Relaxed surfaces of Ti3AlN2 (P63/mmc)

Miller indices refer to the conventional cell with roughly a = 3.0 Å, c = 18.5 Å. A slab's termination, or an adsorbate's site, needn't be the most stable one. Unless it was free, the lattice is the bulk crystal's, which may come from another functional.

A (10-10) slab (8 Al, 16 N and 24 Ti atoms), relaxed in r2SCAN:
48
Lattice="2.9809 0 0 0 18.4757 0 0 0 27.6075" pbc="T T F"
Al 0 4.619 7.603
Ti 1.49 2.359 8.391
Ti 1.49 6.879 8.391
N 0 1.163 9.029
N 0 8.075 9.029
Ti 1.49 0.084 10.028
Al 1.49 4.619 10.023
Ti 1.49 9.154 10.028
Ti 0 2.423 10.81
Ti 0 6.815 10.81
N 0 10.497 10.753
N 0 17.216 10.753
Ti 1.49 11.528 11.619
Ti 1.49 16.185 11.619
N 1.49 1.24 11.675
N 1.49 7.998 11.675
Al 0 4.619 12.539
Al 0 13.857 12.48
Ti 0 0.029 12.559
Ti 0 9.208 12.559
N 1.49 10.488 13.333
N 1.49 17.226 13.333
Ti 1.49 2.397 13.371
Ti 1.49 6.841 13.371
Ti 0 11.635 14.236
Ti 0 16.079 14.236
N 0 1.25 14.275
N 0 7.988 14.275
Ti 1.49 9.267 15.049
Ti 1.49 18.446 15.049
Al 1.49 4.619 15.127
Al 1.49 13.857 15.068
N 0 10.478 15.932
N 0 17.236 15.932
Ti 0 2.29 15.988
Ti 0 6.947 15.988
Ti 1.49 11.66 16.797
Ti 1.49 16.053 16.797
N 1.49 1.259 16.855
N 1.49 7.978 16.855
Ti 0 9.322 17.58
Al 0 13.857 17.584
Ti 0 18.391 17.58
N 1.49 10.401 18.578
N 1.49 17.313 18.578
Ti 0 11.597 19.217
Ti 0 16.117 19.217
Al 1.49 13.857 20.005

A (10-11) slab (8 Al, 16 N and 24 Ti atoms), relaxed in r2SCAN with the first 21 atoms held:
48
Lattice="2.9809 0 0 1.4904 18.6552 0 0 0 27.6011" pbc="T T F"
N 2.981 9.904 11.57
Ti 1.49 17.941 11.824
N 1.49 7.322 12.078
Al 2.981 3.86 12.463
N 2.981 16.59 12.504
Ti 1.49 10.921 12.581
Ti 1.49 1.534 13.007
Ti 2.981 8.435 13.102
Ti 1.49 15.335 13.198
Ti 1.49 5.948 13.624
N 2.981 0.279 13.701
Al 2.981 13.009 13.742
N 1.49 9.547 14.127
Ti 2.981 17.584 14.381
N 2.981 6.965 14.635
Al 1.49 3.503 15.02
Ti 2.981 10.564 15.138
N 1.49 16.233 15.061
Ti 2.981 1.177 15.564
Ti 1.49 8.077 15.659
Ti 2.981 14.977 15.754
Al 2.981 4.55 7.592
Ti 1.49 2.19 8.054
N 2.981 0.913 8.514
Ti 1.49 6.689 8.682
Ti 2.981 18.355 9.349
N 2.981 7.786 9.486
N 1.49 16.916 9.888
Al 1.49 4.208 9.981
Ti 2.981 1.905 10.456
Ti 1.49 8.732 10.634
Ti 2.981 15.79 10.628
N 1.49 0.623 11.147
Ti 2.981 6.287 11.063
Al 1.49 13.433 11.249
Ti 2.981 5.666 16.204
N 1.49 0.005 16.289
Al 1.49 12.661 16.27
N 2.981 9.185 16.672
Ti 1.49 17.219 16.833
N 1.49 6.566 17.228
Ti 1.49 10.247 17.724
N 2.981 16.006 17.676
Ti 2.981 7.788 18.122
Ti 1.49 14.73 18.16
Al 2.981 12.435 18.749
N 1.49 8.715 19.289
Ti 2.981 9.795 20.002

A (20-21) slab (16 Al, 32 N and 48 Ti atoms), relaxed in r2SCAN with the first 49 atoms held:
96
Lattice="2.9809 0 0 1.4904 37.0415 0 0 0 28.4938" pbc="T T F"
N 2.981 16.95 11.663
N 1.49 7.675 11.877
Ti 2.981 20.576 11.916
Al 1.49 32.074 11.857
Ti 1.49 11.301 12.131
Ti 2.981 25.021 12.227
Ti 1.49 36.682 12.179
Ti 1.49 15.746 12.441
Al 2.981 4.248 12.5
N 2.981 28.647 12.48
N 1.49 19.371 12.694
Ti 2.981 8.856 12.822
N 2.981 35.381 12.95
Al 2.981 13.463 13.144
Ti 1.49 1.965 13.204
N 1.49 26.106 13.165
Ti 1.49 29.731 13.418
Ti 1.49 6.411 13.514
Ti 2.981 18.071 13.466
Ti 1.49 34.177 13.729
N 1.49 10.036 13.767
Al 2.981 22.679 13.788
N 2.981 0.761 13.982
Ti 2.981 27.286 14.11
N 1.49 16.771 14.238
Al 2.981 31.894 14.432
N 2.981 7.495 14.453
Ti 1.49 20.396 14.491
Ti 2.981 11.121 14.706
Ti 1.49 24.841 14.802
Ti 2.981 36.502 14.754
Ti 2.981 15.566 15.016
Al 1.49 4.068 15.076
N 1.49 28.467 15.055
N 2.981 19.192 15.27
Ti 1.49 8.676 15.398
N 1.49 35.201 15.526
Al 1.49 13.283 15.719
N 2.981 25.926 15.74
Ti 2.981 1.785 15.779
Ti 1.49 17.891 16.041
Ti 2.981 29.551 15.993
Ti 2.981 6.231 16.089
N 2.981 9.856 16.343
Ti 2.981 33.997 16.304
Al 1.49 22.499 16.363
N 1.49 0.581 16.557
Ti 1.49 27.106 16.685
N 2.981 16.591 16.813
Al 2.981 4.61 7.601
Ti 1.49 2.28 8.219
Ti 1.49 6.827 8.539
N 2.981 1.036 8.764
Al 2.981 23.025 8.887
N 2.981 7.982 9.265
Ti 1.49 20.699 9.504
Ti 2.981 36.922 9.682
Ti 1.49 25.241 9.822
Al 1.49 4.43 10.003
N 2.981 19.453 10.056
Ti 1.49 9.001 10.343
N 1.49 35.522 10.321
N 2.981 26.395 10.544
Ti 2.981 2.159 10.631
Ti 2.981 6.584 10.936
Ti 1.49 18.298 10.988
Ti 2.981 34.445 11.133
N 2.981 10.296 11.178
Al 1.49 22.854 11.291
N 1.49 0.927 11.41
Ti 1.49 27.419 11.625
N 1.49 7.233 17.042
Al 1.49 31.719 16.977
Ti 2.981 20.122 17.086
Ti 1.49 36.279 17.226
Ti 1.49 10.945 17.285
Ti 2.981 24.74 17.396
Ti 1.49 15.363 17.592
N 2.981 28.28 17.619
Ti 2.981 8.529 17.876
N 1.49 19.041 17.897
Al 2.981 13.096 18.221
N 2.981 35.132 18.16
N 1.49 25.704 18.355
Ti 2.981 17.642 18.538
Ti 1.49 29.409 18.596
Ti 1.49 33.896 18.727
N 1.49 9.547 18.955
Ti 2.981 26.985 19.162
N 1.49 16.489 19.458
Al 2.981 31.654 19.472
Ti 2.981 10.701 19.682
Ti 2.981 15.243 20.006
N 1.49 27.988 20.263
Al 1.49 12.916 20.623
Ti 2.981 29.113 20.901

A (10-12) slab (10 Al, 20 N and 30 Ti atoms), relaxed in r2SCAN:
60
Lattice="2.9809 0 0 0 19.1836 0 0 0 29.2469" pbc="T T F"
Ti 1.49 6.297 7.584
N 0 7.265 8.434
Al 1.49 3.569 8.506
Ti 0 1.242 8.789
N 1.49 19.108 9.098
Ti 1.49 8.031 9.707
Ti 0 5.578 9.816
Ti 0 17.804 9.77
N 1.49 16.324 10.115
N 0 9.098 10.747
Ti 0 15.106 10.68
Al 0 3.022 10.948
N 1.49 6.486 10.992
Al 1.49 12.713 10.961
Ti 1.49 0.677 11.146
N 0 18.5 11.658
Ti 1.49 9.95 11.797
Ti 0 7.434 12.162
Ti 1.49 17.11 12.192
Ti 1.49 4.949 12.34
N 0 15.678 12.624
N 1.49 8.467 13.243
Ti 1.49 14.341 13.187
Al 0 11.936 13.312
Al 1.49 2.358 13.421
N 0 5.816 13.494
Ti 0 0.003 13.609
N 1.49 17.835 14.139
Ti 0 9.355 14.394
Ti 1.49 6.813 14.623
Ti 0 16.404 14.623
Ti 0 4.27 14.853
N 1.49 14.974 15.108
Ti 0 13.622 15.638
N 0 7.81 15.753
Al 1.49 11.268 15.826
Al 0 1.689 15.935
N 1.49 5.158 16.003
Ti 1.49 18.468 16.06
N 0 17.131 16.623
Ti 1.49 8.676 16.907
Ti 0 6.191 17.085
Ti 1.49 15.699 17.055
Ti 1.49 3.676 17.45
N 0 14.309 17.588
Ti 1.49 12.948 18.101
Al 1.49 0.912 18.286
N 1.49 7.14 18.255
Al 0 10.604 18.299
N 0 4.528 18.5
Ti 0 17.703 18.567
N 1.49 16.485 19.132
Ti 0 8.047 19.431
Ti 1.49 5.595 19.54
Ti 0 15.005 19.477
N 1.49 13.701 20.149
Ti 0 12.384 20.458
Al 1.49 10.056 20.741
N 0 6.36 20.813
Ti 1.49 7.328 21.663
